Relaxed structures: Fm-3m Ir(111) on Pm-3m BaSnO3(110)

11 cells of Ir(111) on 3 of BaSnO3(110), with [2-31] along [1-11]; the film is strained by +4.9% and −1.7% in the plane and −0.7% along its normal. The learned potential PET-MAD placed the film on the substrate, for up to three pairs of terminations. DFT then relaxed up to 6 Å on each side of the interface, with the rest of the substrate held and the rest of the film rigid, and the same atoms of each slab alone.

The interface (Ba21Ir66O63Sn21), relaxed in r2SCAN+rVV10:
171
Lattice="4.1233 5.8312 0 -8.2465 5.8312 0 0 0 46.08" pbc="T T F"
O -6.184 4.471 6.813
O -2.061 4.47 6.813
O 2.063 4.471 6.813
Ba -4.122 5.684 7.821
Ba 0.001 5.684 7.821
Ba -4.122 11.515 7.821
O 0.001 2.621 7.965
O -4.122 8.452 7.965
O 0.001 8.452 7.965
Sn -2.06 2.974 8.062
Sn 2.063 2.974 8.062
Sn -2.06 8.805 8.062
O -6.185 7.136 9.26
O -2.061 7.136 9.26
O 2.062 7.136 9.26
O -2.065 4.23 9.633
O 2.058 4.23 9.633
O -2.065 10.061 9.633
O -0.001 0.017 10.892
Ba -0.002 2.889 10.943
Sn -6.185 5.826 10.896
O -4.124 5.848 10.892
Sn -2.062 5.826 10.896
O -0.001 5.848 10.892
Sn 2.061 5.826 10.896
Ba -4.126 8.72 10.943
Ba -0.003 8.72 10.943
O -2.062 1.458 12.365
O -6.185 4.373 12.365
O -2.062 4.373 12.365
O 2.062 4.373 12.365
O -6.185 7.289 12.365
O -2.062 7.289 12.365
Ba 0 0 13.823
O -4.123 2.916 13.823
Sn -2.062 2.916 13.823
O 0 2.916 13.823
Sn 2.062 2.916 13.823
Ba -4.123 5.831 13.823
Ba 0 5.831 13.823
O -4.123 8.747 13.823
Sn -2.062 8.747 13.823
O -2.062 1.458 15.28
O -6.185 4.373 15.28
O -2.062 4.373 15.28
O 2.062 4.373 15.28
O -6.185 7.289 15.28
O -2.062 7.289 15.28
O 0 0 16.738
Ba -4.123 2.916 16.738
Ba 0 2.916 16.738
Sn -6.185 5.831 16.738
O -4.123 5.831 16.738
Sn -2.062 5.831 16.738
O 0 5.831 16.738
Sn 2.062 5.831 16.738
Ba -4.123 8.747 16.738
O -2.062 1.458 18.196
O -6.185 4.373 18.196
O -2.062 4.373 18.196
O 2.062 4.373 18.196
O -6.185 7.289 18.196
O -2.062 7.289 18.196
Ba 0 0 19.654
O -4.123 2.916 19.654
Sn -2.062 2.916 19.654
O 0 2.916 19.654
Sn 2.062 2.916 19.654
Ba -4.123 5.831 19.654
Ba 0 5.831 19.654
O -4.123 8.747 19.654
Sn -2.062 8.747 19.654
O -2.062 1.458 21.112
O -6.185 4.373 21.112
O -2.062 4.373 21.112
O 2.062 4.373 21.112
O -6.185 7.289 21.112
O -2.062 7.289 21.112
O -0.009 0.021 22.547
O -4.109 5.847 22.545
O 0.006 5.854 22.536
Ba -0.016 8.75 22.528
Ba 0.003 2.909 22.567
Sn -6.189 5.835 22.554
Sn -2.047 5.829 22.578
Sn 2.064 5.81 22.568
Ba -4.105 8.762 22.59
O 1.979 4.257 23.941
O -2.079 10.168 23.915
O -1.985 1.416 24.121
O -1.946 4.341 24.126
O -6.24 7.296 24.103
O -2.048 7.274 24.079
O -4.121 3.002 25.137
Ba -8.226 5.832 25.343
Ba -0.002 5.807 25.308
Ba -4.097 5.894 25.253
O -4.032 8.827 25.388
Sn -1.982 8.849 25.59
Sn -2.188 2.829 25.655
Sn -6.096 8.748 25.654
O -0.128 3.013 26.046
O 2.056 4.806 26.441
O -6.077 4.929 26.455
O -2.191 5.616 27.032
Ir -0.238 3.042 28.249
Ir -2.92 4.144 28.278
Ir 1.57 7.38 28.29
Ir -5.926 7.859 28.272
Ir -1.078 8.371 28.306
Ir 1.993 4.719 28.392
Ir -5.612 5.187 28.359
Ir -0.632 5.751 28.41
Ir -3.311 6.823 28.379
Ir -3.698 9.435 28.411
Ir 0.124 0.449 28.466
Ir -0.959 1.68 30.505
Ir -3.58 2.748 30.466
Ir 1.302 3.255 30.472
Ir -1.291 4.293 30.507
Ir -3.972 5.365 30.49
Ir 0.935 5.927 30.472
Ir -6.535 6.429 30.53
Ir -4.314 8.007 30.493
Ir -2.06 9.6 30.506
Ir -4.708 10.666 30.525
Ir -1.675 6.953 30.562
Ir 0.666 1.816 32.7
Ir -1.945 2.875 32.694
Ir -4.576 3.935 32.685
Ir 0.302 4.462 32.677
Ir -2.319 5.521 32.705
Ir 2.572 6.059 32.71
Ir -4.943 6.589 32.689
Ir -0.074 7.11 32.712
Ir -2.702 8.177 32.699
Ir -5.35 9.247 32.714
Ir -3.078 10.824 32.707
Ir 0.021 0.39 34.893
Ir -0.354 3.041 34.893
Ir -2.978 4.101 34.893
Ir 1.895 4.631 34.893
Ir -5.601 5.161 34.893
Ir -0.728 5.691 34.893
Ir -3.352 6.752 34.893
Ir 1.52 7.282 34.893
Ir -5.976 7.812 34.893
Ir -1.103 8.342 34.893
Ir -3.727 9.402 34.893
Ir -1.002 1.613 37.077
Ir -3.626 2.673 37.077
Ir 1.247 3.203 37.077
Ir -1.377 4.263 37.077
Ir -4.001 5.323 37.077
Ir 0.872 5.853 37.077
Ir -6.624 6.383 37.077
Ir -1.751 6.914 37.077
Ir -4.375 7.974 37.077
Ir -2.126 9.564 37.077
Ir -4.75 10.624 37.077
Ir 0.597 1.771 39.213
Ir -2.026 2.832 39.213
Ir -4.65 3.892 39.213
Ir 0.223 4.422 39.213
Ir -2.401 5.482 39.213
Ir 2.472 6.012 39.213
Ir -5.025 6.542 39.213
Ir -0.152 7.072 39.213
Ir -2.776 8.133 39.213
Ir -5.4 9.193 39.213
Ir -3.151 10.783 39.213

The strained slab of Fm-3m Ir(111) alone (Ir66), relaxed in r2SCAN+rVV10:
66
Lattice="4.1233 5.8312 0 -8.2465 5.8312 0 0 0 24" pbc="T T F"
Ir 0.151 0.403 6.596
Ir -0.225 3.053 6.596
Ir -2.848 4.113 6.596
Ir 2.025 4.644 6.596
Ir -5.472 5.174 6.596
Ir -0.599 5.704 6.596
Ir -3.223 6.764 6.596
Ir 1.649 7.294 6.596
Ir -5.847 7.824 6.596
Ir -0.974 8.354 6.596
Ir -3.598 9.415 6.596
Ir -0.88 1.626 8.725
Ir -3.504 2.687 8.725
Ir 1.369 3.217 8.725
Ir -1.255 4.277 8.725
Ir -3.879 5.337 8.725
Ir 0.994 5.867 8.725
Ir -6.503 6.397 8.725
Ir -1.63 6.928 8.725
Ir -4.253 7.988 8.725
Ir -2.004 9.578 8.725
Ir -4.628 10.638 8.725
Ir 0.722 1.776 10.913
Ir -1.902 2.836 10.913
Ir -4.526 3.896 10.913
Ir 0.347 4.426 10.913
Ir -2.277 5.487 10.913
Ir 2.596 6.017 10.913
Ir -4.901 6.547 10.913
Ir -0.028 7.077 10.913
Ir -2.652 8.137 10.913
Ir -5.276 9.197 10.913
Ir -3.027 10.788 10.913
Ir 0.069 0.361 13.111
Ir -0.306 3.011 13.111
Ir -2.93 4.071 13.111
Ir 1.943 4.601 13.111
Ir -5.554 5.132 13.111
Ir -0.681 5.662 13.111
Ir -3.305 6.722 13.111
Ir 1.568 7.252 13.111
Ir -5.928 7.782 13.111
Ir -1.056 8.312 13.111
Ir -3.68 9.372 13.111
Ir -0.954 1.583 15.294
Ir -3.578 2.643 15.294
Ir 1.295 3.173 15.294
Ir -1.329 4.234 15.294
Ir -3.953 5.294 15.294
Ir 0.92 5.824 15.294
Ir -6.577 6.354 15.294
Ir -1.704 6.884 15.294
Ir -4.328 7.944 15.294
Ir -2.079 9.535 15.294
Ir -4.702 10.595 15.294
Ir 0.645 1.742 17.431
Ir -1.979 2.802 17.431
Ir -4.603 3.862 17.431
Ir 0.27 4.392 17.431
Ir -2.354 5.452 17.431
Ir 2.519 5.983 17.431
Ir -4.977 6.513 17.431
Ir -0.104 7.043 17.431
Ir -2.728 8.103 17.431
Ir -5.352 9.163 17.431
Ir -3.103 10.754 17.431
